Relaxed structures from a DFT study of these cases:
- CF3C2H4SH adsorbed on amorphous Al2O3 with 7.2 OH per nm²
- the reaction OH* + CF3C2H4SH → C3H4F3S* + H2O on amorphous Al2O3 with 7.2 OH per nm²
- the reaction CF3C2H4SH → C3H4F3S* + H* (by S-H scission) on amorphous Al2O3 with 7.2 OH per nm²

They can include metastable forms and reference structures, such as a clean host or a free molecule. Learned potentials proposed many of the starting structures, and made any amorphous part.

A slab (Al36C3F3H19O61S), relaxed in r2SCAN+rVV10 with the first 52 atoms held:
123
Lattice="10.3634 0 0 -0.0736 10.699 0 0 0 32.5" pbc="T T F"
H 0.559 4.656 6
H 9.607 0.713 6.198
H 5.632 10.403 6.731
O 0.467 5.129 6.828
O 9.748 10.666 6.761
H 9.216 6.821 7.071
O 5.081 10.394 7.52
H 5.85 3.325 7.611
H 1.074 0.032 7.696
O 8.667 6.339 7.703
O 9.895 2.857 7.856
O 7.309 9.059 7.923
O 7.394 1.112 8.008
O 5.21 2.731 8.013
O 2.407 3.369 8.13
Al 9.449 4.684 8.081
Al 1.776 5.05 8.104
O 2.843 6.349 8.106
Al 8.641 10.293 8.097
O 1.708 0.529 8.281
Al 1.059 2.227 8.485
Al 5.694 1.061 8.626
O 7.882 4.029 8.639
O 9.609 8.793 8.656
Al 8.473 2.212 8.85
Al 5.698 9.097 8.78
Al 8.071 7.672 8.858
O 3.776 9.044 9.201
Al 3.864 3.176 9.336
O 0.419 4.942 9.326
O 9.387 0.712 9.424
Al 3.141 7.388 9.432
O 4.031 1.361 9.509
O 6.329 7.542 9.528
Al 2.936 10.63 9.5
O 5.972 10.427 9.972
Al 6.879 4.149 10.114
O 0.801 2.328 10.245
O 5.134 4.168 10.174
Al 10.305 8.272 10.16
O 1.593 7.613 10.329
O 9.011 7.104 10.36
O 7.605 2.534 10.503
O 2.728 4.054 10.619
Al 0.226 0.58 10.739
O 4.096 6.629 10.674
Al 0.954 4.024 10.782
O 1.936 10.629 10.955
O 7.274 5.504 11.122
Al 5.875 6.843 11.183
O 9.971 9.604 11.252
Al 4.009 4.947 11.604
Al 5.891 10.124 11.643
Al 8.886 5.937 11.718
O 10.045 4.542 11.954
Al 8.025 1.819 12.087
Al 1.993 7.263 12.08
O 9.75 1.33 12.21
O 6.371 8.447 12.195
O 4.39 10.533 12.503
O 6.887 0.564 12.578
O 2.48 5.645 12.569
O 5.239 5.968 12.61
O 0.266 7.419 12.653
Al 2.553 10.396 12.687
O 4.526 3.557 12.753
Al 10.097 9.123 12.897
O 2.738 8.532 13.058
O 7.67 3.125 13.196
O 2.306 1.432 13.324
O 8.597 5.928 13.539
O 0.881 10.225 13.536
Al 0.398 1.204 13.712
Al 3.5 2.59 13.822
Al 6.028 3.333 13.768
Al 9.617 4.353 13.818
Al 7.066 8.485 13.874
Al 5.347 0.233 14.043
O 8.814 8.631 13.96
Al 2.268 5.346 14.314
Al 5.146 6.135 14.306
O 0.285 2.907 14.368
Al 9.964 7.012 14.427
O 5.077 1.912 14.494
O 0.546 5.486 14.518
H 1.211 3.25 14.675
O 2.655 3.739 14.813
O 6.483 7.148 14.838
O 6.613 9.976 14.782
O 9.386 0.912 14.912
O 6.026 4.699 14.903
O 3.507 6.561 14.862
Al 2.859 8.326 14.927
O 3.881 9.987 14.91
O 0.999 8.027 15.15
Al 7.616 5.632 15.282
O 8.653 4.133 15.388
Al 8.038 10.638 15.636
Al 9.155 2.494 15.876
O 8.936 6.792 15.939
H 3.866 10.1 15.875
H 0.8 8.38 16.025
O 7.581 1.541 16.349
H 8.667 7.655 16.316
O 3.049 8.58 16.689
H 4.4 4.182 16.79
O 8.477 9.431 16.818
H 7.067 1.705 17.139
H 4.776 6.617 17.17
O 10.034 2.38 17.342
H 2.748 7.892 17.282
F 2.238 5.553 17.421
H 9.046 9.724 17.533
H 0.342 3.011 17.593
C 4.373 4.574 17.809
S 6.9 5.605 17.763
C 5.106 5.902 17.926
H 7.29 6.859 18.047
F 2.306 3.512 18.154
C 2.93 4.701 18.211
H 4.812 3.83 18.48
H 4.951 6.338 18.912
F 2.793 5.159 19.473

A slab (Al36C3F3H19O61S), relaxed in r2SCAN+rVV10 with the first 52 atoms held:
123
Lattice="10.3634 0 0 -0.0736 10.699 0 0 0 32.5" pbc="T T F"
H 0.559 4.656 6
H 9.607 0.713 6.198
H 5.632 10.403 6.731
O 0.467 5.129 6.828
O 9.748 10.666 6.761
H 9.216 6.821 7.071
O 5.081 10.394 7.52
H 5.85 3.325 7.611
H 1.074 0.032 7.696
O 8.667 6.339 7.703
O 9.895 2.857 7.856
O 7.309 9.059 7.923
O 7.394 1.112 8.008
O 5.21 2.731 8.013
O 2.407 3.369 8.13
Al 9.449 4.684 8.081
Al 1.776 5.05 8.104
O 2.843 6.349 8.106
Al 8.641 10.293 8.097
O 1.708 0.529 8.281
Al 1.059 2.227 8.485
Al 5.694 1.061 8.626
O 7.882 4.029 8.639
O 9.609 8.793 8.656
Al 8.473 2.212 8.85
Al 5.698 9.097 8.78
Al 8.071 7.672 8.858
O 3.776 9.044 9.201
Al 3.864 3.176 9.336
O 0.419 4.942 9.326
O 9.387 0.712 9.424
Al 3.141 7.388 9.432
O 4.031 1.361 9.509
O 6.329 7.542 9.528
Al 2.936 10.63 9.5
O 5.972 10.427 9.972
Al 6.879 4.149 10.114
O 0.801 2.328 10.245
O 5.134 4.168 10.174
Al 10.305 8.272 10.16
O 1.593 7.613 10.329
O 9.011 7.104 10.36
O 7.605 2.534 10.503
O 2.728 4.054 10.619
Al 0.226 0.58 10.739
O 4.096 6.629 10.674
Al 0.954 4.024 10.782
O 1.936 10.629 10.955
O 7.274 5.504 11.122
Al 5.875 6.843 11.183
O 9.971 9.604 11.252
Al 4.009 4.947 11.604
Al 5.882 10.119 11.64
Al 8.892 5.939 11.703
O 10.057 4.552 11.955
Al 8.012 1.815 12.088
Al 1.989 7.266 12.087
O 9.74 1.321 12.22
O 6.377 8.449 12.191
O 4.381 10.534 12.499
O 6.881 0.555 12.571
O 2.469 5.641 12.56
O 5.235 5.969 12.617
O 0.271 7.423 12.669
Al 2.547 10.385 12.686
O 4.509 3.57 12.773
Al 10.094 9.119 12.894
O 2.743 8.528 13.069
O 7.627 3.11 13.19
O 2.305 1.415 13.333
O 8.618 5.94 13.511
O 0.876 10.218 13.532
Al 0.397 1.198 13.722
Al 3.489 2.582 13.824
Al 6.008 3.332 13.788
Al 9.684 4.385 13.811
Al 7.07 8.509 13.872
Al 5.348 0.232 14.036
O 8.824 8.626 13.976
O 0.287 2.918 14.334
Al 2.27 5.338 14.303
Al 5.13 6.137 14.321
O 5.063 1.907 14.495
O 0.557 5.529 14.546
Al 9.977 7.061 14.493
H 1.237 3.245 14.662
O 2.603 3.717 14.795
O 6.486 7.149 14.798
O 6.624 9.997 14.774
O 6.05 4.718 14.913
O 3.489 6.538 14.859
Al 2.873 8.312 14.947
O 3.921 9.966 14.922
O 9.424 0.911 14.969
Al 7.639 5.645 15.086
O 1.008 8.065 15.214
O 8.654 4.16 15.336
Al 8.028 10.656 15.669
Al 9.135 2.528 15.827
O 8.848 6.75 15.948
H 4.045 9.944 15.889
H 0.787 8.648 15.961
O 7.59 1.58 16.325
H 8.553 7.595 16.35
H 3.135 1.213 16.488
O 3.217 8.499 16.688
O 8.393 9.394 16.799
H 6.878 1.796 16.931
H 3.123 7.729 17.248
O 10.121 2.594 17.254
F 4.708 3.143 17.306
C 2.975 1.535 17.519
H 2.24 2.342 17.495
H 8.836 9.555 17.634
H 0.277 0.814 17.689
H 10.199 3.438 17.699
S 0.895 10.344 17.712
F 5.273 1.157 17.963
C 4.272 2.094 18.022
C 2.491 0.372 18.377
H 3.139 10.255 18.374
F 4.208 2.489 19.306
H 2.317 0.694 19.403

A slab (Al36C3F3H19O61S), relaxed in r2SCAN+rVV10 with the first 52 atoms held:
123
Lattice="10.3634 0 0 -0.0736 10.699 0 0 0 32.5" pbc="T T F"
H 0.559 4.656 6
H 9.607 0.713 6.198
H 5.632 10.403 6.731
O 0.467 5.129 6.828
O 9.748 10.666 6.761
H 9.216 6.821 7.071
O 5.081 10.394 7.52
H 5.85 3.325 7.611
H 1.074 0.032 7.696
O 8.667 6.339 7.703
O 9.895 2.857 7.856
O 7.309 9.059 7.923
O 7.394 1.112 8.008
O 5.21 2.731 8.013
O 2.407 3.369 8.13
Al 9.449 4.684 8.081
Al 1.776 5.05 8.104
O 2.843 6.349 8.106
Al 8.641 10.293 8.097
O 1.708 0.529 8.281
Al 1.059 2.227 8.485
Al 5.694 1.061 8.626
O 7.882 4.029 8.639
O 9.609 8.793 8.656
Al 8.473 2.212 8.85
Al 5.698 9.097 8.78
Al 8.071 7.672 8.858
O 3.776 9.044 9.201
Al 3.864 3.176 9.336
O 0.419 4.942 9.326
O 9.387 0.712 9.424
Al 3.141 7.388 9.432
O 4.031 1.361 9.509
O 6.329 7.542 9.528
Al 2.936 10.63 9.5
O 5.972 10.427 9.972
Al 6.879 4.149 10.114
O 0.801 2.328 10.245
O 5.134 4.168 10.174
Al 10.305 8.272 10.16
O 1.593 7.613 10.329
O 9.011 7.104 10.36
O 7.605 2.534 10.503
O 2.728 4.054 10.619
Al 0.226 0.58 10.739
O 4.096 6.629 10.674
Al 0.954 4.024 10.782
O 1.936 10.629 10.955
O 7.274 5.504 11.122
Al 5.875 6.843 11.183
O 9.971 9.604 11.252
Al 4.009 4.947 11.604
Al 5.878 10.121 11.641
Al 8.893 5.928 11.705
O 10.067 4.553 11.957
Al 8.01 1.814 12.091
Al 1.992 7.283 12.077
O 9.73 1.306 12.218
O 6.366 8.452 12.194
O 4.382 10.551 12.503
O 6.876 0.553 12.578
O 2.475 5.657 12.559
O 5.237 5.969 12.615
O 0.285 7.438 12.673
Al 2.548 10.402 12.684
O 4.488 3.6 12.817
Al 10.102 9.141 12.901
O 2.752 8.534 13.061
O 7.614 3.116 13.179
O 2.303 1.441 13.311
O 8.625 5.934 13.511
O 0.895 10.237 13.527
Al 0.383 1.223 13.737
Al 3.511 2.545 13.822
Al 6.017 3.343 13.804
Al 9.696 4.349 13.833
Al 7.077 8.515 13.872
Al 5.373 0.227 14.04
O 8.825 8.616 13.954
Al 2.253 5.407 14.287
Al 5.147 6.147 14.316
O 0.2 2.887 14.374
O 5.076 1.908 14.498
Al 9.958 7.055 14.458
O 0.554 5.524 14.554
O 2.58 3.735 14.794
O 6.496 7.153 14.8
O 6.639 9.993 14.785
H 1.634 3.354 14.86
O 6.041 4.725 14.929
O 3.506 6.548 14.874
Al 2.865 8.337 14.929
O 3.936 9.936 14.911
O 9.471 0.824 15.016
Al 7.654 5.645 15.102
O 1.006 8.049 15.176
O 8.637 4.167 15.356
Al 8.045 10.634 15.708
Al 9.222 2.519 15.774
O 8.863 6.769 15.943
H 3.988 10.012 15.88
H 0.914 8.223 16.123
F 2.799 1.449 16.32
O 7.611 1.585 16.288
H 8.578 7.621 16.35
O 3.013 8.52 16.708
O 8.404 9.371 16.836
H 6.907 1.87 16.872
H 0.997 0.138 17.228
H 3.29 7.755 17.211
O 10.083 2.619 17.292
F 4.281 0.543 17.618
C 3.301 1.483 17.581
H 10.17 3.52 17.609
F 3.917 2.671 17.725
H 8.868 9.594 17.658
C 1.343 0.069 18.259
H 1.806 9.826 18.367
C 2.224 1.264 18.6
H 1.613 2.166 18.59
H 9.726 1.145 18.85
S 10.169 10.691 19.335
H 2.694 1.158 19.578

A slab (Al36C3F3H19O61S), relaxed in r2SCAN+rVV10 with the first 52 atoms held:
123
Lattice="10.3634 0 0 -0.0736 10.699 0 0 0 32.5" pbc="T T F"
H 0.559 4.656 6
H 9.607 0.713 6.198
H 5.632 10.403 6.731
O 0.467 5.129 6.828
O 9.748 10.666 6.761
H 9.216 6.821 7.071
O 5.081 10.394 7.52
H 5.85 3.325 7.611
H 1.074 0.032 7.696
O 8.667 6.339 7.703
O 9.895 2.857 7.856
O 7.309 9.059 7.923
O 7.394 1.112 8.008
O 5.21 2.731 8.013
O 2.407 3.369 8.13
Al 9.449 4.684 8.081
Al 1.776 5.05 8.104
O 2.843 6.349 8.106
Al 8.641 10.293 8.097
O 1.708 0.529 8.281
Al 1.059 2.227 8.485
Al 5.694 1.061 8.626
O 7.882 4.029 8.639
O 9.609 8.793 8.656
Al 8.473 2.212 8.85
Al 5.698 9.097 8.78
Al 8.071 7.672 8.858
O 3.776 9.044 9.201
Al 3.864 3.176 9.336
O 0.419 4.942 9.326
O 9.387 0.712 9.424
Al 3.141 7.388 9.432
O 4.031 1.361 9.509
O 6.329 7.542 9.528
Al 2.936 10.63 9.5
O 5.972 10.427 9.972
Al 6.879 4.149 10.114
O 0.801 2.328 10.245
O 5.134 4.168 10.174
Al 10.305 8.272 10.16
O 1.593 7.613 10.329
O 9.011 7.104 10.36
O 7.605 2.534 10.503
O 2.728 4.054 10.619
Al 0.226 0.58 10.739
O 4.096 6.629 10.674
Al 0.954 4.024 10.782
O 1.936 10.629 10.955
O 7.274 5.504 11.122
Al 5.875 6.843 11.183
O 9.971 9.604 11.252
Al 4.009 4.947 11.604
Al 5.885 10.122 11.645
Al 8.89 5.934 11.7
O 10.052 4.547 11.95
Al 8.017 1.813 12.086
Al 1.991 7.27 12.083
O 9.744 1.321 12.219
O 6.368 8.449 12.195
O 4.388 10.53 12.515
O 6.897 0.547 12.573
O 2.471 5.648 12.559
O 5.236 5.968 12.616
O 0.274 7.426 12.669
Al 2.549 10.392 12.688
O 4.513 3.569 12.773
Al 10.091 9.124 12.895
O 2.739 8.532 13.069
O 7.64 3.117 13.184
O 2.311 1.415 13.338
O 8.611 5.929 13.508
O 0.876 10.22 13.535
Al 0.398 1.201 13.722
Al 3.497 2.582 13.834
Al 6.016 3.33 13.782
Al 9.665 4.36 13.805
Al 7.064 8.509 13.876
O 8.815 8.612 13.953
Al 5.343 0.224 14.06
O 0.293 2.915 14.334
Al 2.26 5.347 14.299
Al 5.133 6.131 14.319
O 5.078 1.907 14.49
O 0.543 5.51 14.534
Al 9.961 7.043 14.461
H 1.247 3.252 14.646
O 2.601 3.729 14.78
O 6.485 7.146 14.804
O 6.628 9.995 14.794
O 6.051 4.712 14.914
O 3.494 6.544 14.865
Al 2.862 8.313 14.936
O 3.899 9.956 14.937
O 9.43 0.916 14.977
Al 7.642 5.639 15.095
O 0.998 8.042 15.19
O 8.648 4.144 15.342
Al 8.052 10.638 15.685
Al 9.152 2.522 15.863
O 8.856 6.749 15.939
H 3.98 10.015 15.904
H 0.87 8.265 16.122
H 8.578 7.604 16.342
O 7.626 1.553 16.391
O 3.064 8.483 16.71
O 8.487 9.379 16.788
H 6.95 1.762 17.038
F 3.777 2.553 17.143
H 1.647 1.005 17.158
H 3.204 7.682 17.214
O 10.136 2.63 17.286
F 4.792 0.669 17.509
H 0.122 3.499 17.488
H 9.158 9.597 17.454
H 2.359 10.188 17.676
C 1.967 0.414 18.017
C 4.117 1.693 18.114
H 10.187 1.092 18.68
C 2.927 1.211 18.893
F 5.029 2.316 18.891
S 0.393 10.625 18.92
H 2.441 2.097 19.306
H 3.292 0.606 19.724

A slab (Al36C3F3H19O61S), relaxed in r2SCAN+rVV10 with the first 52 atoms held:
123
Lattice="10.3634 0 0 -0.0736 10.699 0 0 0 32.5" pbc="T T F"
H 0.559 4.656 6
H 9.607 0.713 6.198
H 5.632 10.403 6.731
O 0.467 5.129 6.828
O 9.748 10.666 6.761
H 9.216 6.821 7.071
O 5.081 10.394 7.52
H 5.85 3.325 7.611
H 1.074 0.032 7.696
O 8.667 6.339 7.703
O 9.895 2.857 7.856
O 7.309 9.059 7.923
O 7.394 1.112 8.008
O 5.21 2.731 8.013
O 2.407 3.369 8.13
Al 9.449 4.684 8.081
Al 1.776 5.05 8.104
O 2.843 6.349 8.106
Al 8.641 10.293 8.097
O 1.708 0.529 8.281
Al 1.059 2.227 8.485
Al 5.694 1.061 8.626
O 7.882 4.029 8.639
O 9.609 8.793 8.656
Al 8.473 2.212 8.85
Al 5.698 9.097 8.78
Al 8.071 7.672 8.858
O 3.776 9.044 9.201
Al 3.864 3.176 9.336
O 0.419 4.942 9.326
O 9.387 0.712 9.424
Al 3.141 7.388 9.432
O 4.031 1.361 9.509
O 6.329 7.542 9.528
Al 2.936 10.63 9.5
O 5.972 10.427 9.972
Al 6.879 4.149 10.114
O 0.801 2.328 10.245
O 5.134 4.168 10.174
Al 10.305 8.272 10.16
O 1.593 7.613 10.329
O 9.011 7.104 10.36
O 7.605 2.534 10.503
O 2.728 4.054 10.619
Al 0.226 0.58 10.739
O 4.096 6.629 10.674
Al 0.954 4.024 10.782
O 1.936 10.629 10.955
O 7.274 5.504 11.122
Al 5.875 6.843 11.183
O 9.971 9.604 11.252
Al 4.009 4.947 11.604
Al 5.893 10.121 11.641
Al 8.892 5.935 11.7
O 10.052 4.548 11.95
Al 8.016 1.816 12.086
Al 1.988 7.263 12.085
O 9.742 1.323 12.216
O 6.372 8.446 12.19
O 4.39 10.53 12.49
O 6.896 0.55 12.572
O 2.475 5.643 12.573
O 5.234 5.97 12.62
O 0.266 7.42 12.666
Al 2.554 10.39 12.698
O 4.515 3.567 12.758
Al 10.091 9.122 12.897
O 2.734 8.527 13.066
O 7.64 3.123 13.181
O 2.303 1.428 13.321
O 8.61 5.926 13.51
O 0.875 10.222 13.538
Al 0.394 1.2 13.716
Al 3.489 2.591 13.815
Al 6.014 3.336 13.771
Al 9.664 4.359 13.805
Al 7.058 8.505 13.871
Al 5.325 0.227 14.042
O 8.809 8.619 13.958
O 0.298 2.916 14.318
Al 2.267 5.348 14.318
Al 5.124 6.138 14.325
O 5.071 1.913 14.48
O 0.545 5.504 14.536
Al 9.958 7.035 14.46
H 1.218 3.242 14.662
O 2.647 3.736 14.815
O 6.485 7.143 14.804
O 6.599 9.987 14.78
O 6.043 4.712 14.914
O 3.49 6.565 14.881
Al 2.848 8.338 14.944
O 3.819 10.012 14.884
O 9.409 0.921 14.959
Al 7.637 5.633 15.094
O 0.98 8.042 15.178
O 8.646 4.138 15.346
Al 8.025 10.646 15.66
H 3.789 10.275 15.825
Al 9.128 2.51 15.869
O 8.852 6.742 15.94
H 0.835 8.314 16.093
H 8.57 7.593 16.341
O 7.584 1.554 16.361
O 3.007 8.564 16.711
O 8.47 9.394 16.773
H 6.854 1.772 16.949
H 3.536 2.373 16.898
O 10.169 2.544 17.244
H 3.054 7.779 17.256
S 4.281 1.382 17.425
H -0.007 3.394 17.643
H 8.922 9.623 17.587
H 1.304 1.113 17.834
H 1.996 10.191 17.815
C 1.89 0.391 18.411
C 3.222 0.984 18.849
F 10.161 10.141 19.187
H 3.801 0.262 19.426
H 3.093 1.878 19.458
C 0.975 10.696 19.586
F 0.732 1.037 20.379
F 1.576 9.777 20.372

A slab (Al36C3F3H19O61S), relaxed in r2SCAN+rVV10 with the first 52 atoms held:
123
Lattice="10.3634 0 0 -0.0736 10.699 0 0 0 32.5" pbc="T T F"
H 0.559 4.656 6
H 9.607 0.713 6.198
H 5.632 10.403 6.731
O 0.467 5.129 6.828
O 9.748 10.666 6.761
H 9.216 6.821 7.071
O 5.081 10.394 7.52
H 5.85 3.325 7.611
H 1.074 0.032 7.696
O 8.667 6.339 7.703
O 9.895 2.857 7.856
O 7.309 9.059 7.923
O 7.394 1.112 8.008
O 5.21 2.731 8.013
O 2.407 3.369 8.13
Al 9.449 4.684 8.081
Al 1.776 5.05 8.104
O 2.843 6.349 8.106
Al 8.641 10.293 8.097
O 1.708 0.529 8.281
Al 1.059 2.227 8.485
Al 5.694 1.061 8.626
O 7.882 4.029 8.639
O 9.609 8.793 8.656
Al 8.473 2.212 8.85
Al 5.698 9.097 8.78
Al 8.071 7.672 8.858
O 3.776 9.044 9.201
Al 3.864 3.176 9.336
O 0.419 4.942 9.326
O 9.387 0.712 9.424
Al 3.141 7.388 9.432
O 4.031 1.361 9.509
O 6.329 7.542 9.528
Al 2.936 10.63 9.5
O 5.972 10.427 9.972
Al 6.879 4.149 10.114
O 0.801 2.328 10.245
O 5.134 4.168 10.174
Al 10.305 8.272 10.16
O 1.593 7.613 10.329
O 9.011 7.104 10.36
O 7.605 2.534 10.503
O 2.728 4.054 10.619
Al 0.226 0.58 10.739
O 4.096 6.629 10.674
Al 0.954 4.024 10.782
O 1.936 10.629 10.955
O 7.274 5.504 11.122
Al 5.875 6.843 11.183
O 9.971 9.604 11.252
Al 4.009 4.947 11.604
Al 5.888 10.126 11.645
Al 8.892 5.936 11.701
O 10.046 4.544 11.947
Al 8.021 1.817 12.086
Al 1.985 7.267 12.082
O 9.746 1.323 12.217
O 6.37 8.448 12.193
O 4.388 10.528 12.51
O 6.893 0.559 12.572
O 2.469 5.645 12.559
O 5.235 5.968 12.616
O 0.259 7.411 12.656
Al 2.549 10.393 12.691
O 4.515 3.562 12.765
Al 10.093 9.116 12.897
O 2.726 8.532 13.068
O 7.651 3.131 13.181
O 2.312 1.421 13.341
O 8.602 5.919 13.515
O 0.873 10.221 13.534
Al 0.396 1.198 13.723
Al 3.496 2.588 13.839
Al 6.017 3.33 13.772
Al 9.642 4.341 13.799
Al 7.06 8.502 13.874
O 8.811 8.609 13.958
Al 5.333 0.225 14.058
O 0.3 2.916 14.312
Al 2.263 5.35 14.298
Al 5.127 6.144 14.316
O 5.078 1.91 14.497
O 0.538 5.495 14.529
Al 9.946 7.026 14.454
H 1.213 3.245 14.657
O 2.648 3.75 14.815
O 6.487 7.141 14.81
O 6.62 9.989 14.781
O 6.036 4.711 14.907
O 3.488 6.563 14.861
Al 2.837 8.328 14.946
O 3.886 9.977 14.926
O 9.416 0.922 14.961
Al 7.633 5.622 15.111
O 0.964 8.032 15.168
O 8.647 4.13 15.355
Al 8.037 10.652 15.662
Al 9.14 2.505 15.893
O 8.855 6.729 15.947
H 3.88 10.063 15.896
H 0.785 8.403 16.041
O 7.583 1.552 16.356
H 8.578 7.576 16.356
H 4.094 4.771 16.734
O 3.002 8.585 16.695
H 1.023 5.145 16.763
O 8.494 9.399 16.776
H 6.834 1.82 16.893
O 10.191 2.498 17.249
H 2.759 7.866 17.283
F 5.047 2.528 17.625
H 8.888 9.644 17.615
H 2.37 3.302 17.732
H 10.269 3.287 17.789
C 4.053 4.683 17.818
F 6.375 4.222 17.893
S 1.378 5.464 18.023
C 5.153 3.746 18.228
C 2.676 4.204 18.262
H 4.288 5.656 18.254
H 2.67 3.99 19.331
F 5.177 3.513 19.55

A slab (Al36C3F3H17O60S), relaxed in r2SCAN+rVV10 with the first 52 atoms held:
120
Lattice="10.3634 0 0 -0.0736 10.699 0 0 0 32.5" pbc="T T F"
H 0.559 4.656 6
H 9.607 0.713 6.199
H 5.632 10.403 6.731
O 0.467 5.129 6.829
O 9.748 10.666 6.761
H 9.216 6.821 7.071
O 5.081 10.394 7.52
H 5.85 3.325 7.611
H 1.074 0.032 7.696
O 8.667 6.339 7.703
O 9.895 2.857 7.856
O 7.309 9.059 7.923
O 7.394 1.112 8.008
O 5.21 2.731 8.013
O 2.407 3.369 8.13
Al 9.449 4.684 8.081
Al 1.776 5.05 8.104
O 2.843 6.349 8.106
Al 8.641 10.293 8.097
O 1.708 0.529 8.281
Al 1.059 2.227 8.485
Al 5.694 1.061 8.626
O 7.882 4.029 8.639
O 9.609 8.793 8.656
Al 8.473 2.212 8.85
Al 5.698 9.097 8.78
Al 8.071 7.672 8.858
O 3.776 9.044 9.201
Al 3.864 3.176 9.336
O 0.419 4.942 9.326
O 9.387 0.712 9.424
Al 3.141 7.388 9.432
O 4.031 1.361 9.509
O 6.329 7.542 9.528
Al 2.936 10.63 9.5
O 5.972 10.427 9.972
Al 6.879 4.149 10.114
O 0.801 2.328 10.245
O 5.134 4.168 10.174
Al 10.305 8.272 10.16
O 1.593 7.613 10.329
O 9.011 7.104 10.36
O 7.605 2.534 10.503
O 2.728 4.054 10.619
Al 0.226 0.58 10.739
O 4.096 6.629 10.674
Al 0.954 4.024 10.781
O 1.936 10.629 10.955
O 7.274 5.504 11.122
Al 5.875 6.843 11.183
O 9.971 9.604 11.252
Al 4.009 4.947 11.604
Al 5.89 10.124 11.644
Al 8.895 5.933 11.705
O 10.053 4.536 11.958
Al 8.019 1.817 12.086
Al 1.98 7.265 12.08
O 9.751 1.337 12.207
O 6.366 8.446 12.191
O 4.385 10.529 12.503
O 6.9 0.552 12.569
O 2.473 5.65 12.565
O 5.231 5.971 12.623
O 0.252 7.408 12.653
Al 2.546 10.388 12.688
O 4.522 3.564 12.758
Al 10.085 9.114 12.898
O 2.72 8.529 13.064
O 7.649 3.126 13.185
O 2.299 1.423 13.32
O 8.601 5.909 13.518
O 0.869 10.218 13.534
Al 0.389 1.197 13.708
Al 3.494 2.584 13.809
Al 6.017 3.325 13.777
Al 9.655 4.342 13.814
Al 7.05 8.495 13.872
O 8.801 8.602 13.953
Al 5.315 0.218 14.059
Al 2.255 5.362 14.305
Al 5.121 6.133 14.328
O 0.294 2.895 14.39
O 5.064 1.906 14.483
O 0.535 5.498 14.527
Al 9.94 7.025 14.459
H 1.254 3.25 14.66
O 2.614 3.738 14.765
O 6.48 7.135 14.812
O 6.597 9.979 14.78
O 9.375 0.905 14.903
O 6.042 4.704 14.915
O 3.482 6.567 14.883
Al 2.825 8.331 14.939
O 3.854 9.978 14.908
Al 7.633 5.618 15.108
O 0.961 8.032 15.162
O 8.653 4.122 15.364
Al 8.013 10.652 15.653
Al 9.157 2.486 15.849
O 8.845 6.733 15.943
H 3.853 10.08 15.878
H 0.818 8.34 16.067
O 7.56 1.579 16.309
H 8.566 7.576 16.357
H 1.748 1.25 16.489
O 2.939 8.628 16.7
O 8.477 9.423 16.784
H 6.826 1.827 16.874
H 2.066 2.938 16.916
F 4.408 0.873 17.277
C 1.667 1.996 17.287
H 2.999 7.888 17.304
H 8.93 9.712 17.58
S 10.279 2.217 17.777
F 4.357 2.891 18.047
C 3.948 1.633 18.314
C 2.462 1.529 18.502
H 2.233 0.491 18.75
F 4.621 1.224 19.403
H 2.22 2.145 19.371
